Relaxed structures: NdOAt

In NdOAt, every At atom was replaced by Cl, Br or I. Each began in the structure of NdOAt, and the atoms and the lattice relaxed within its symmetry.

NdOAt (P4/nmm), spin-polarized, relaxed in rVV10 (our DFT code):
{"group": "P4/nmm", "origin": 2, "cell": {"a": 4.141, "c": 9.41}, "sites": [["At", "2c", 0.25, 0.25, 0.3322], ["Nd", "2c", 0.25, 0.25, 0.8796], ["O", "2a", 0.25, 0.75, 0]]}

NdOAt (P4/nmm), spin-polarized, relaxed in r2SCAN+D3(BJ) (VASP):
{"group": "P4/nmm", "origin": 2, "cell": {"a": 4.09, "c": 9.483}, "sites": [["At", "2c", 0.25, 0.25, 0.3301], ["Nd", "2c", 0.25, 0.25, 0.8817], ["O", "2a", 0.25, 0.75, 0]]}

NdOI (P4/nmm), spin-polarized, relaxed in rVV10 (our DFT code):
{"group": "P4/nmm", "origin": 2, "cell": {"a": 4.103, "c": 9.07}, "sites": [["I", "2c", 0.25, 0.25, 0.3333], ["Nd", "2c", 0.25, 0.25, 0.8725], ["O", "2a", 0.25, 0.75, 0]]}

NdOI (P4/nmm), held on the lattice of NdOAt, spin-polarized, relaxed in rVV10 (our DFT code):
{"group": "P4/nmm", "origin": 2, "cell": {"a": 4.141, "c": 9.411}, "sites": [["I", "2c", 0.25, 0.25, 0.3224], ["Nd", "2c", 0.25, 0.25, 0.8786], ["O", "2a", 0.25, 0.75, 0]]}
